Relaxed structures from a DFT study of these cases:
- the reaction Mo(NtBu)2(NMe2)2 → MoC12H30N4* (in which the surface's N-Si bond parts; Mo(NtBu)2(NMe2)2 = bis(tert-butylimido)bis(dimethylamido)molybdenum) on amorphous Si3N4 with 4.3 NH2 and 4.3 NH per nm²
- the reaction N-H* + Mo(NtBu)2(NMe2)2 → N-Mo(NtBu)(NHtBu)(NMe2)2* (Mo(NtBu)2(NMe2)2 = bis(tert-butylimido)bis(dimethylamido)molybdenum) on amorphous Si3N4 with 4.3 NH2 and 4.3 NH per nm²
- the reaction N-H* + Mo(NtBu)2(NMe2)2 → N-Mo(NtBu)2(NMe2)* + HNMe2 (Mo(NtBu)2(NMe2)2 = bis(tert-butylimido)bis(dimethylamido)molybdenum) on amorphous Si3N4 with 4.3 NH2 and 4.3 NH per nm²
- bis(tert-butylimido)bis(dimethylamido)molybdenum adsorbed on amorphous Si3N4 with 4.3 NH2 and 4.3 NH per nm²

They can include metastable forms and reference structures, such as a clean host or a free molecule. Learned potentials proposed many of the starting structures, and made any amorphous part.

A slab (C10H79MoN95Si62), relaxed in r2SCAN+rVV10 with the first 78 atoms held:
247
Lattice="14.8504 0 0 -0.2059 15.6823 0 0 0 32.5" pbc="T T F"
H 13.02 4.703 6
H 5.492 12.544 6
H 11.577 2.737 6.169
H 2.224 5.796 6.18
H 4.048 10.578 6.169
H 9.546 13.637 6.18
H 4.895 0.087 6.398
H 6.408 2.757 6.418
H 12.217 7.928 6.398
H 13.73 10.598 6.418
H 0.223 4.558 6.589
H 7.545 12.399 6.589
H 4.157 3.87 6.727
H 11.479 11.711 6.727
H 0.017 7.137 6.786
H 7.34 14.978 6.786
Si 12.192 3.86 6.898
Si 4.664 11.701 6.898
H 9.923 7.277 7.009
H 2.395 15.118 7.009
H 13.265 0.943 7.178
H 5.736 8.784 7.178
N 12.342 7.451 7.282
N 4.814 15.292 7.282
H 1.965 1.413 7.474
N 8.97 2.868 7.483
N 0.587 4.529 7.536
Si 2.178 5.07 7.478
H 9.287 9.254 7.474
N 1.441 10.709 7.483
N 7.909 12.37 7.536
Si 9.501 12.911 7.478
N 3.631 4.099 7.553
H 8.647 6.42 7.608
H 5.314 6.986 7.606
N 10.953 11.94 7.553
H 1.118 14.262 7.608
H 12.636 14.827 7.606
Si 7.124 2.7 7.714
N 10.98 4.927 7.706
Si 14.446 10.541 7.714
N 3.452 12.768 7.706
N 5.484 6.014 7.828
N 12.807 13.855 7.828
Si 10.975 6.671 7.867
Si 13.918 7.426 7.882
Si 3.447 14.512 7.867
Si 6.389 15.267 7.882
N 8.33 5.551 8.019
N 0.802 13.392 8.019
N 13.073 3.293 8.276
N 5.545 11.134 8.276
N 2.119 1.667 8.433
Si 9.514 4.366 8.401
N 9.441 9.508 8.433
Si 1.986 12.207 8.401
N 6.909 1.189 8.522
Si 13.011 1.568 8.501
N 14.232 9.03 8.522
Si 5.483 9.41 8.501
Si 4.238 5.205 8.708
Si 11.56 13.046 8.708
Si 14.318 4.451 8.774
Si 6.811 5.541 8.783
N 2.79 6.118 8.84
Si 6.79 12.292 8.774
Si 14.133 13.382 8.783
N 10.112 13.959 8.84
Si 9.845 1.893 8.914
N 6.641 3.792 8.904
Si 2.317 9.734 8.914
N 13.964 11.633 8.904
N 11.346 1.037 8.985
N 3.818 8.878 8.985
N 14.023 6.166 9.137
N 6.495 14.007 9.137
N 10.729 7.092 9.543
N 3.201 14.934 9.543
Si 3.137 1.026 9.629
N 14.388 1.167 9.558
Si 0.961 2.194 9.614
Si 10.459 8.866 9.629
N 6.857 9.002 9.564
Si 8.281 10.029 9.617
N 9.866 3.391 9.787
Si 2.903 7.546 9.838
N 2.336 11.232 9.788
Si 10.226 15.386 9.837
N 9.029 0.706 9.888
N 1.5 8.55 9.892
N 4.619 1.686 10.008
Si 5.548 3.093 10.036
N 0.447 3.79 9.996
N 11.942 9.526 10.001
Si 12.865 10.936 10.04
N 7.77 11.629 9.995
Si 7.385 1.085 10.212
Si 14.703 8.924 10.217
N 4.677 4.528 10.343
N 6.424 6.373 10.326
N 12.001 12.375 10.343
N 13.743 14.227 10.317
N 2.145 1.866 10.807
Si 13.792 6.344 10.822
N 9.465 9.7 10.81
Si 6.271 14.188 10.823
Si 14.515 0.032 10.896
Si 6.984 7.865 10.905
N 6.81 2.489 11.067
Si 11.013 6.257 11.103
N 14.115 10.325 11.092
Si 3.494 14.102 11.102
N 6.359 0.116 11.257
N 12.501 5.324 11.267
N 13.675 7.954 11.253
N 4.98 13.169 11.271
Si 10.186 3.416 11.451
Si 5.721 5.353 11.519
N 3.522 7.372 11.458
Si 2.657 11.259 11.452
Si 13.041 13.21 11.511
N 10.841 15.211 11.458
Si 4.926 1.015 11.618
Si 0.702 4.343 11.618
N 0.386 5.975 11.59
N 8.417 7.294 11.635
Si 12.242 8.85 11.616
Si 8.028 12.182 11.617
N 7.718 13.818 11.589
N 0.9 15.152 11.616
N 11.715 2.663 11.833
N 9.946 5.092 11.764
N 4.183 10.507 11.841
N 2.425 12.937 11.76
N 11.069 7.669 12.144
N 3.55 15.513 12.149
N 2.306 4.333 12.237
N 9.63 12.169 12.24
N 13.693 0.747 12.264
Si 11.941 0.948 12.273
Si 2.689 2.668 12.254
N 6.161 8.589 12.271
Si 4.412 8.79 12.279
Si 10.01 10.5 12.264
Si 12.739 3.984 12.396
N 7.151 4.724 12.409
Si 8.508 5.765 12.449
Si 5.212 11.829 12.401
N 14.484 12.594 12.376
Si 0.988 13.624 12.423
N 9.094 2.653 12.517
Si 7.446 3.033 12.542
Si 3.102 5.927 12.536
H 0.535 6.463 12.468
N 1.557 10.496 12.518
Si -0.083 10.909 12.54
Si 10.424 13.764 12.543
H 7.855 14.304 12.468
N 4.347 2.353 12.582
N 14.402 3.465 12.58
N 11.66 10.176 12.584
N 6.873 11.309 12.578
Si 2.142 0.118 12.842
Si 9.46 7.949 12.85
N 4.75 5.658 12.904
N 12.075 13.503 12.9
Si 14.698 1.883 13.222
H 9.498 2.067 13.24
Si 7.166 9.727 13.227
H 1.967 9.903 13.231
N 1.626 1.706 13.317
N 8.94 9.539 13.32
H 4.714 2.5 13.515
H 12.116 10.432 13.453
H 5.072 5.119 13.698
H 12.404 13.012 13.719
H 6.803 1.221 13.774
N 2.114 6.495 13.813
N 9.464 14.318 13.845
N 11.345 0.917 13.908
N 6.822 2.228 13.939
N 8.999 6.632 13.894
N 3.812 8.759 13.915
N 1.463 14.48 13.878
N 12.325 4.581 13.958
N 14.068 10.338 14.028
N 4.793 12.433 13.961
H 11.405 4.976 14.085
H 3.874 12.84 14.069
H 2.202 7.429 14.182
H 14.162 9.347 14.22
H 9.474 15.268 14.18
H 11.588 0.067 14.407
H 11.768 1.685 14.423
H 1.634 5.843 14.411
H 4.087 7.924 14.422
H 4.217 9.541 14.423
H 8.909 13.676 14.387
H 9.562 6.258 14.642
H 2.03 14.101 14.622
H 12.601 4.014 14.748
H 5.029 11.844 14.749
N 14.058 1.813 14.834
N 6.516 9.69 14.833
H 14.378 10.85 14.844
H 13.925 0.864 15.163
H 5.787 6.537 15.217
H 6.388 8.753 15.196
H 3.946 15.662 15.168
H 14.662 2.282 15.5
H 3.824 4.873 15.52
H 7.107 10.189 15.488
Mo 6.93 2.535 15.896
H 10.525 3.376 15.902
H 3.433 1.391 15.962
C 3.813 0.381 16.128
N 6.322 4.148 16.245
H 9.14 4.446 16.205
C 5.905 6.523 16.303
H 5.636 14.249 16.337
H 10.274 0.945 16.485
N 8.769 2.413 16.547
H 6.954 6.731 16.521
H 2.786 15.444 16.499
N 6.025 1.209 16.587
C 9.661 3.555 16.557
C 4.025 4.871 16.592
H 5.287 7.31 16.746
C 5.505 5.155 16.871
H 3.751 3.893 16.992
C 4.974 0.389 17.128
H 8.695 0.387 17.073
C 9.395 1.221 17.082
H 3.391 5.631 17.056
C 5.313 14.648 17.301
H 10.041 3.749 17.571
H 4.537 13.993 17.706
H 6.161 14.645 17.988
H 9.732 1.386 18.116
H 4.131 1.967 18.349
C 5.765 5.124 18.382
C 4.519 0.954 18.476
H 6.822 5.299 18.586
H 5.492 4.149 18.79
H 3.732 0.331 18.906
H 5.177 5.894 18.887
H 5.357 0.992 19.174

A slab (H56N92Si62), relaxed in r2SCAN+rVV10 with the first 78 atoms held:
210
Lattice="14.8504 0 0 -0.2059 15.6823 0 0 0 32.5" pbc="T T F"
H 13.02 4.703 6
H 5.492 12.544 6
H 11.577 2.737 6.169
H 2.224 5.796 6.18
H 4.048 10.578 6.169
H 9.546 13.637 6.18
H 4.895 0.087 6.398
H 6.408 2.757 6.418
H 12.217 7.928 6.398
H 13.73 10.598 6.418
H 0.223 4.558 6.589
H 7.545 12.399 6.589
H 4.157 3.87 6.727
H 11.479 11.711 6.727
H 0.017 7.137 6.786
H 7.34 14.978 6.786
Si 12.192 3.86 6.898
Si 4.664 11.701 6.898
H 9.923 7.277 7.009
H 2.395 15.118 7.009
H 13.265 0.943 7.179
H 5.736 8.784 7.179
N 12.342 7.451 7.282
N 4.814 15.292 7.282
H 1.965 1.413 7.474
N 8.97 2.868 7.483
N 0.587 4.529 7.536
Si 2.178 5.07 7.478
H 9.287 9.254 7.474
N 1.441 10.709 7.483
N 7.909 12.37 7.536
Si 9.501 12.911 7.478
N 3.631 4.099 7.553
H 8.647 6.42 7.608
H 5.314 6.986 7.606
N 10.953 11.94 7.553
H 1.118 14.262 7.608
H 12.636 14.827 7.606
Si 7.124 2.7 7.714
N 10.98 4.927 7.706
Si 14.446 10.541 7.714
N 3.452 12.768 7.706
N 5.484 6.014 7.828
N 12.807 13.855 7.828
Si 10.975 6.671 7.867
Si 13.918 7.426 7.882
Si 3.447 14.512 7.867
Si 6.389 15.267 7.882
N 8.33 5.551 8.019
N 0.802 13.392 8.019
N 13.073 3.293 8.275
N 5.545 11.134 8.275
N 2.119 1.667 8.433
Si 9.514 4.366 8.401
N 9.441 9.508 8.433
Si 1.986 12.207 8.401
N 6.909 1.189 8.522
Si 13.011 1.568 8.501
N 14.232 9.03 8.522
Si 5.483 9.409 8.501
Si 4.238 5.205 8.707
Si 11.56 13.046 8.707
Si 14.318 4.451 8.774
Si 6.811 5.541 8.783
N 2.79 6.118 8.839
Si 6.79 12.292 8.774
Si 14.133 13.382 8.783
N 10.112 13.959 8.839
Si 9.845 1.893 8.914
N 6.641 3.792 8.904
Si 2.317 9.735 8.914
N 13.963 11.633 8.904
N 11.346 1.037 8.985
N 3.818 8.878 8.985
N 14.023 6.166 9.137
N 6.495 14.007 9.137
N 10.729 7.092 9.543
N 3.201 14.934 9.543
Si 3.138 1.026 9.628
N 14.388 1.168 9.56
Si 0.962 2.193 9.616
Si 10.461 8.868 9.628
N 6.86 9.009 9.56
Si 8.285 10.035 9.616
N 9.861 3.391 9.788
Si 2.902 7.545 9.838
N 2.334 11.232 9.788
Si 10.224 15.386 9.838
N 9.027 0.709 9.891
N 1.5 8.55 9.891
N 4.623 1.683 9.998
Si 5.543 3.095 10.039
N 0.448 3.791 9.996
N 11.945 9.525 9.999
Si 12.865 10.937 10.039
N 7.771 11.632 9.996
Si 7.382 1.085 10.217
Si 14.704 8.926 10.217
N 4.678 4.534 10.343
N 6.42 6.386 10.316
N 12 12.375 10.343
N 13.742 14.226 10.316
N 2.148 1.866 10.808
Si 13.798 6.344 10.823
N 9.47 9.708 10.808
Si 6.268 14.185 10.823
Si 14.512 0.032 10.897
Si 6.985 7.873 10.896
N 6.789 2.483 11.095
Si 11.022 6.259 11.101
N 14.112 10.325 11.094
Si 3.492 14.101 11.101
N 6.357 0.112 11.255
N 12.507 5.325 11.27
N 13.679 7.953 11.254
N 4.979 13.166 11.269
Si 10.184 3.417 11.451
Si 5.721 5.369 11.51
N 3.518 7.37 11.458
Si 2.656 11.258 11.451
Si 13.043 13.209 11.511
N 10.838 15.21 11.458
Si 4.925 1.013 11.615
Si 0.704 4.341 11.62
N 0.393 5.976 11.592
N 8.426 7.309 11.616
Si 12.248 8.854 11.615
Si 8.027 12.182 11.618
N 7.715 13.817 11.591
N 0.897 15.151 11.617
N 11.71 2.663 11.831
N 9.953 5.095 11.759
N 4.182 10.505 11.836
N 2.424 12.936 11.76
N 11.074 7.672 12.142
N 3.546 15.513 12.142
N 2.308 4.33 12.239
N 9.63 12.171 12.238
N 13.688 0.747 12.265
Si 11.937 0.947 12.274
Si 2.69 2.664 12.262
N 6.162 8.588 12.265
Si 4.411 8.788 12.275
Si 10.013 10.505 12.261
Si 12.737 3.983 12.398
N 7.164 4.753 12.375
Si 8.518 5.784 12.425
Si 5.21 11.826 12.399
N 14.485 12.593 12.377
Si 0.989 13.625 12.427
N 9.085 2.654 12.517
Si 7.446 3.069 12.54
Si 3.103 5.923 12.541
H 0.531 6.462 12.472
N 1.557 10.493 12.516
Si -0.082 10.909 12.541
Si 10.425 13.763 12.542
H 7.846 14.307 12.469
N 4.339 2.336 12.585
N 14.4 3.465 12.58
N 11.662 10.178 12.584
N 6.873 11.307 12.579
Si 2.141 0.118 12.841
Si 9.464 7.959 12.84
N 4.755 5.661 12.898
N 12.076 13.502 12.898
Si 14.693 1.882 13.223
H 9.499 2.063 13.23
Si 7.167 9.724 13.222
H 1.968 9.901 13.229
N 1.619 1.704 13.316
N 8.942 9.544 13.316
H 4.801 2.606 13.446
H 12.12 10.439 13.45
H 5.086 5.177 13.72
H 12.407 13.021 13.721
N 2.137 6.476 13.838
N 11.326 0.923 13.904
N 8.995 6.641 13.879
N 3.808 8.76 13.909
N 9.473 14.303 13.854
N 1.467 14.483 13.88
N 6.744 2.503 14.029
N 12.309 4.573 13.958
N 14.07 10.338 14.029
N 4.791 12.426 13.957
H 11.391 4.978 14.07
H 3.879 12.846 14.065
H 6.817 1.51 14.217
H 2.182 7.417 14.193
H 14.162 9.347 14.222
H 9.464 15.255 14.183
H 11.557 0.075 14.412
H 11.741 1.691 14.423
H 1.618 5.825 14.403
H 4.066 7.918 14.413
H 4.217 9.536 14.421
H 8.895 13.662 14.37
H 9.559 6.265 14.627
H 2.029 14.106 14.629
H 12.558 3.994 14.748
H 5.025 11.843 14.75
N 14.046 1.814 14.83
H 7.068 3.005 14.846
N 6.519 9.663 14.83
H 14.376 10.85 14.846
H 13.91 0.866 15.161
H 6.398 8.717 15.172
H 14.644 2.286 15.499
H 7.111 10.15 15.492

A slab (C12H86MoN96Si62), relaxed in r2SCAN+rVV10 with the first 78 atoms held:
257
Lattice="14.8504 0 0 -0.2059 15.6823 0 0 0 32.5" pbc="T T F"
H 13.02 4.703 6
H 5.492 12.544 6
H 11.577 2.737 6.169
H 2.224 5.796 6.18
H 4.048 10.578 6.169
H 9.546 13.637 6.18
H 4.895 0.087 6.398
H 6.408 2.757 6.418
H 12.217 7.928 6.398
H 13.73 10.598 6.418
H 0.223 4.558 6.589
H 7.545 12.399 6.589
H 4.157 3.87 6.727
H 11.479 11.711 6.727
H 0.017 7.137 6.786
H 7.34 14.978 6.786
Si 12.192 3.86 6.898
Si 4.664 11.701 6.898
H 9.923 7.277 7.009
H 2.395 15.118 7.009
H 13.265 0.943 7.178
H 5.736 8.784 7.178
N 12.342 7.451 7.282
N 4.814 15.292 7.282
H 1.965 1.413 7.474
N 8.97 2.868 7.483
N 0.587 4.529 7.536
Si 2.178 5.07 7.478
H 9.287 9.254 7.474
N 1.441 10.709 7.483
N 7.909 12.37 7.536
Si 9.501 12.911 7.478
N 3.631 4.099 7.553
H 8.647 6.42 7.608
H 5.314 6.986 7.606
N 10.953 11.94 7.553
H 1.118 14.262 7.608
H 12.636 14.827 7.606
Si 7.124 2.7 7.714
N 10.98 4.927 7.706
Si 14.446 10.541 7.714
N 3.452 12.768 7.706
N 5.484 6.014 7.828
N 12.807 13.855 7.828
Si 10.975 6.671 7.867
Si 13.918 7.426 7.882
Si 3.447 14.512 7.867
Si 6.389 15.267 7.882
N 8.33 5.551 8.019
N 0.802 13.392 8.019
N 13.073 3.293 8.275
N 5.545 11.134 8.275
N 2.119 1.667 8.433
Si 9.514 4.366 8.401
N 9.441 9.508 8.433
Si 1.986 12.207 8.401
N 6.909 1.189 8.522
Si 13.011 1.568 8.501
N 14.232 9.03 8.522
Si 5.483 9.41 8.501
Si 4.238 5.205 8.708
Si 11.56 13.046 8.708
Si 14.318 4.451 8.774
Si 6.811 5.541 8.783
N 2.79 6.118 8.839
Si 6.79 12.292 8.774
Si 14.133 13.382 8.783
N 10.112 13.959 8.839
Si 9.845 1.893 8.914
N 6.641 3.792 8.904
Si 2.317 9.734 8.914
N 13.964 11.633 8.904
N 11.346 1.037 8.985
N 3.818 8.878 8.985
N 14.023 6.166 9.137
N 6.495 14.007 9.137
N 10.729 7.092 9.543
N 3.201 14.934 9.543
Si 3.138 1.026 9.628
N 14.384 1.158 9.567
Si 0.959 2.185 9.617
Si 10.465 8.869 9.63
N 6.861 9.008 9.559
Si 8.285 10.034 9.615
N 9.857 3.393 9.786
Si 2.902 7.545 9.835
N 2.335 11.231 9.786
Si 10.224 15.389 9.833
N 9.027 0.71 9.891
N 1.501 8.551 9.891
N 4.62 1.686 10.002
Si 5.544 3.095 10.041
N 0.45 3.785 9.991
N 11.948 9.528 10.006
Si 12.871 10.939 10.042
N 7.768 11.629 9.995
Si 7.38 1.084 10.217
Si 14.708 8.936 10.219
N 4.681 4.536 10.345
N 6.427 6.385 10.317
N 11.996 12.371 10.343
N 13.746 14.209 10.334
N 2.143 1.857 10.81
Si 13.807 6.35 10.822
N 9.472 9.71 10.808
Si 6.259 14.184 10.822
Si 14.511 0.022 10.91
Si 6.99 7.873 10.896
N 6.795 2.485 11.094
Si 11.03 6.268 11.105
N 14.117 10.335 11.099
Si 3.48 14.096 11.101
N 6.352 0.113 11.252
N 12.517 5.335 11.282
N 13.689 7.958 11.256
N 4.968 13.164 11.267
Si 10.186 3.417 11.444
Si 5.729 5.369 11.511
N 3.525 7.365 11.452
Si 2.647 11.252 11.45
Si 13.032 13.195 11.528
N 10.843 15.217 11.451
Si 4.919 1.008 11.616
Si 0.711 4.344 11.608
N 0.412 5.981 11.572
N 8.431 7.312 11.62
Si 12.266 8.87 11.622
Si 8.015 12.182 11.617
N 7.702 13.814 11.587
N 0.887 15.134 11.64
N 11.713 2.654 11.8
N 9.964 5.097 11.761
N 4.179 10.5 11.83
N 2.41 12.929 11.757
N 11.083 7.686 12.142
N 3.539 15.509 12.141
N 2.311 4.325 12.237
N 9.618 12.177 12.237
N 13.69 0.75 12.279
Si 11.938 0.95 12.268
Si 2.687 2.655 12.264
N 6.166 8.587 12.264
Si 4.414 8.787 12.267
Si 10.011 10.515 12.257
Si 12.734 3.971 12.384
N 7.172 4.755 12.379
Si 8.528 5.786 12.428
H 0.571 6.474 12.444
Si 5.202 11.823 12.395
N 14.462 12.574 12.44
N 9.092 2.662 12.522
Si 7.451 3.069 12.541
Si 3.112 5.919 12.53
N 1.556 10.487 12.516
Si 0.98 13.605 12.451
Si 10.404 13.777 12.522
H 7.852 14.3 12.467
N 4.337 2.33 12.587
N 14.402 3.479 12.569
N 11.666 10.198 12.588
Si -0.095 10.875 12.593
N 6.865 11.304 12.578
Si 9.471 7.965 12.838
Si 2.14 0.106 12.851
N 4.76 5.659 12.899
N 12.044 13.493 12.901
Si 14.693 1.899 13.226
H 9.5 2.05 13.22
Si 7.167 9.725 13.223
H 1.974 9.909 13.236
N 1.615 1.696 13.32
N 8.946 9.55 13.317
H 4.795 2.592 13.453
H 12.102 10.442 13.468
H 5.087 5.172 13.72
H 12.306 12.925 13.7
N 2.139 6.479 13.821
H 14.407 9.101 13.833
N 9.402 14.363 13.782
N 11.332 0.935 13.903
N 9.013 6.645 13.881
N 3.816 8.755 13.902
N 1.49 14.467 13.893
N 6.749 2.496 14.026
N 12.253 4.481 13.96
N 14.182 10.079 14.018
N 4.779 12.415 13.956
H 11.285 4.753 14.069
H 3.86 12.818 14.066
H 6.832 1.503 14.211
H 14 6.933 14.219
H 2.167 7.426 14.166
H 9.519 15.294 14.154
H 11.599 0.106 14.424
H 11.732 1.724 14.404
H 1.609 5.832 14.379
H 4.071 7.912 14.407
H 4.226 9.53 14.416
H 8.961 13.713 14.412
H 12.553 7.919 14.472
H 9.604 6.265 14.608
H 2.062 14.085 14.631
H 12.544 3.864 14.709
H 5.016 11.826 14.742
H 13.83 12.466 14.727
N 14.04 1.925 14.829
H 7.066 2.998 14.846
N 6.525 9.659 14.833
H 13.192 14.654 14.908
C 13.326 7.348 14.989
H 13.929 1.011 15.247
H 6.405 8.712 15.174
H 2.111 11.549 15.444
H 14.626 2.472 15.451
H 12.853 6.477 15.452
H 7.118 10.147 15.495
H 11.043 10.377 15.488
N 13.478 12.091 15.602
H 11.067 13.314 15.577
C 13.533 14.511 15.937
H 14.623 14.555 15.921
N 14.032 8.147 15.964
H 2.547 9.172 16.146
Mo 13.914 10.16 16.059
H 0.989 7.046 16.174
H 10.939 8.744 16.18
C 11.059 9.812 16.422
C 2.147 11.889 16.483
C 13.036 13.181 16.498
H 1.453 12.723 16.591
C 11.502 13.214 16.572
H 13.153 15.327 16.561
C 0.087 7.323 16.739
H 3.16 12.236 16.707
H 14.443 6.386 17.029
H 10.179 10.115 17.005
H 11.127 12.301 17.032
C 2.693 9.546 17.161
N 12.276 10.066 17.162
N 0.399 10.348 17.153
H 11.166 14.062 17.177
H 3.735 9.86 17.267
C 1.767 10.739 17.424
H 0.403 7.848 17.638
H 2.504 8.737 17.867
C 13.581 13.041 17.921
H 14.669 13.084 17.92
H 12.353 8.277 18.27
C 12.304 9.369 18.425
H 13.271 12.102 18.377
H 13.209 13.864 18.537
C 1.882 11.167 18.891
H 11.4 9.59 19.007
H 13.18 9.664 19.004
H 2.916 11.429 19.122
H 1.249 12.028 19.1
H 1.578 10.348 19.545

A slab (C12H86MoN96Si62), relaxed in r2SCAN+rVV10 with the first 78 atoms held:
257
Lattice="14.8504 0 0 -0.2059 15.6823 0 0 0 32.5" pbc="T T F"
H 13.02 4.703 6
H 5.492 12.544 6
H 11.577 2.737 6.169
H 2.224 5.796 6.18
H 4.048 10.578 6.169
H 9.546 13.637 6.18
H 4.895 0.087 6.398
H 6.408 2.757 6.418
H 12.217 7.928 6.398
H 13.73 10.598 6.418
H 0.223 4.558 6.589
H 7.545 12.399 6.589
H 4.157 3.87 6.727
H 11.479 11.711 6.727
H 0.017 7.137 6.786
H 7.34 14.978 6.786
Si 12.192 3.86 6.898
Si 4.664 11.701 6.898
H 9.923 7.277 7.009
H 2.395 15.118 7.009
H 13.265 0.943 7.179
H 5.736 8.784 7.179
N 12.342 7.451 7.282
N 4.814 15.292 7.282
H 1.965 1.413 7.474
N 8.97 2.868 7.483
N 0.587 4.529 7.536
Si 2.178 5.07 7.478
H 9.287 9.254 7.474
N 1.441 10.709 7.483
N 7.909 12.37 7.536
Si 9.501 12.911 7.478
N 3.631 4.099 7.553
H 8.647 6.42 7.608
H 5.314 6.986 7.606
N 10.953 11.94 7.553
H 1.118 14.262 7.608
H 12.636 14.827 7.606
Si 7.124 2.7 7.714
N 10.98 4.927 7.706
Si 14.446 10.541 7.714
N 3.452 12.768 7.706
N 5.484 6.014 7.828
N 12.807 13.855 7.828
Si 10.975 6.671 7.867
Si 13.918 7.426 7.882
Si 3.447 14.512 7.867
Si 6.389 15.267 7.882
N 8.33 5.551 8.019
N 0.802 13.392 8.019
N 13.073 3.293 8.275
N 5.545 11.134 8.275
N 2.119 1.667 8.433
Si 9.514 4.366 8.401
N 9.441 9.508 8.433
Si 1.986 12.207 8.401
N 6.909 1.189 8.522
Si 13.011 1.568 8.501
N 14.232 9.03 8.522
Si 5.483 9.409 8.501
Si 4.238 5.205 8.707
Si 11.56 13.046 8.707
Si 14.318 4.451 8.774
Si 6.811 5.541 8.783
N 2.79 6.118 8.839
Si 6.79 12.292 8.774
Si 14.133 13.382 8.783
N 10.112 13.959 8.839
Si 9.845 1.893 8.914
N 6.641 3.792 8.904
Si 2.317 9.735 8.914
N 13.963 11.633 8.904
N 11.346 1.037 8.985
N 3.818 8.878 8.985
N 14.023 6.166 9.137
N 6.495 14.007 9.137
N 10.729 7.092 9.543
N 3.201 14.934 9.543
Si 3.139 1.026 9.629
N 14.387 1.172 9.564
Si 0.963 2.195 9.617
Si 10.45 8.86 9.638
N 6.854 9.006 9.562
Si 8.278 10.029 9.611
N 9.86 3.392 9.788
Si 2.896 7.545 9.84
N 2.325 11.233 9.79
Si 10.224 15.386 9.839
N 9.028 0.708 9.891
N 1.494 8.559 9.899
N 4.625 1.681 10.001
Si 5.543 3.095 10.04
N 0.449 3.793 9.998
N 11.929 9.534 9.986
Si 12.843 10.937 10.008
N 7.768 11.629 9.992
Si 7.383 1.085 10.217
Si 14.689 8.917 10.219
N 4.68 4.534 10.343
N 6.427 6.383 10.316
N 11.997 12.379 10.341
N 13.744 14.231 10.305
N 2.149 1.865 10.808
Si 13.8 6.334 10.821
N 9.445 9.692 10.812
Si 6.274 14.183 10.822
Si 14.515 0.031 10.897
Si 6.989 7.87 10.902
N 6.791 2.482 11.096
Si 11.034 6.29 11.114
N 14.003 10.29 11.141
Si 3.5 14.1 11.1
N 13.672 7.936 11.231
N 6.362 0.109 11.258
N 12.509 5.331 11.282
N 4.986 13.165 11.268
Si 10.193 3.429 11.447
Si 5.729 5.365 11.51
N 3.511 7.364 11.457
Si 2.652 11.259 11.455
Si 13.074 13.193 11.492
N 10.835 15.204 11.461
Si 4.928 1.011 11.618
Si 0.708 4.337 11.624
N 0.398 5.974 11.598
N 8.426 7.305 11.632
Si 12.301 8.92 11.625
Si 8.025 12.171 11.614
N 7.724 13.811 11.592
N 0.9 15.145 11.613
N 11.716 2.662 11.824
N 9.969 5.108 11.761
N 4.179 10.5 11.825
N 2.438 12.936 11.763
N 11.085 7.726 12.138
N 3.547 15.511 12.142
N 2.312 4.322 12.238
N 9.63 12.149 12.228
N 13.684 0.733 12.271
Si 11.932 0.948 12.271
Si 2.692 2.657 12.265
N 6.153 8.581 12.265
Si 4.404 8.783 12.269
Si 9.98 10.471 12.275
N 14.513 12.571 12.322
Si 12.739 3.981 12.4
N 7.172 4.751 12.377
Si 8.528 5.779 12.432
Si 5.208 11.819 12.394
Si 0.998 13.616 12.419
N 9.093 2.661 12.513
Si 7.454 3.068 12.541
Si 3.109 5.914 12.544
H 0.497 6.466 12.478
N 1.551 10.507 12.524
Si 10.432 13.735 12.525
H 7.831 14.298 12.472
N 4.34 2.331 12.588
N 14.402 3.458 12.581
Si -0.096 10.877 12.568
N 6.871 11.297 12.575
N 11.626 10.157 12.687
Si 2.141 0.11 12.842
H 12.081 11.052 12.837
N 4.76 5.656 12.892
Si 9.469 7.952 12.855
N 12.073 13.37 12.864
H 1.929 9.775 13.117
Si 14.694 1.875 13.227
H 9.518 2.091 13.237
Si 7.15 9.714 13.229
N 1.618 1.695 13.317
N 8.919 9.527 13.329
H 4.805 2.61 13.445
H 5.098 5.21 13.732
H 12.483 13.314 13.783
N 11.313 0.938 13.898
N 2.192 6.432 13.89
N 9.015 6.628 13.889
N 3.767 8.769 13.884
N 9.528 14.291 13.868
N 1.458 14.474 13.876
N 6.753 2.5 14.028
N 12.309 4.56 13.961
N 14.174 10.157 13.996
N 4.791 12.412 13.957
H 11.401 4.99 14.072
H 2.062 7.399 14.14
H 3.863 12.797 14.068
H 9.408 15.269 14.082
H 6.826 1.51 14.226
H 13.209 9.98 14.222
H 1.535 5.802 14.319
H 8.87 13.678 14.319
H 11.468 0.083 14.421
H 11.756 1.687 14.424
H 3.953 7.925 14.414
H 4.148 9.547 14.413
H 9.58 6.251 14.635
H 14.268 7.349 14.561
H 2.003 14.092 14.635
H 5.023 11.805 14.733
N 14.042 1.812 14.832
H 7.056 3.013 14.846
H 12.544 3.976 14.752
H 11.925 7.738 14.76
N 6.492 9.661 14.83
H -0.095 10.125 14.823
H 13.919 0.865 15.173
H 6.313 8.722 15.164
H 1.963 11.116 15.206
H 11.145 11.115 15.165
H 14.628 2.3 15.499
H 7.093 10.119 15.506
C 14.316 7.191 15.648
H 13.372 12.364 15.559
H 10.259 12.537 15.744
H 14.145 6.119 15.827
C 11.975 7.687 15.857
H 0.462 7.453 16.002
H 11.689 6.665 16.147
C 10.747 11.61 16.053
C 1.878 11.672 16.143
H 1.005 12.324 16.084
H 12.432 13.779 16.112
H 2.774 12.292 16.25
N 13.316 7.996 16.32
H 11.251 8.384 16.279
H 2.856 9.093 16.436
C 12.906 12.843 16.425
H 10.005 10.945 16.5
C 11.868 11.908 17.054
H 13.693 13.078 17.144
C 2.92 9.721 17.326
N 0.523 9.984 17.284
H 3.881 10.242 17.315
C 1.758 10.722 17.342
N 12.481 10.658 17.417
Mo 13.726 9.435 17.592
H 10.797 13.49 18.078
H 2.88 9.08 18.209
C 11.287 12.545 18.321
C 1.778 11.531 18.645
H 2.723 12.069 18.75
H 0.959 12.252 18.652
H 10.55 11.88 18.776
H 12.078 12.736 19.049
H 0.511 7.67 19.181
N 13.621 8.814 19.454
H 1.655 10.864 19.501
C 14.64 7.919 19.962
H 11.908 9.851 20.047
H 14.198 6.981 20.325
C 12.649 9.172 20.462
H 12.131 8.281 20.846
H 0.339 8.375 20.799
H 13.133 9.662 21.321
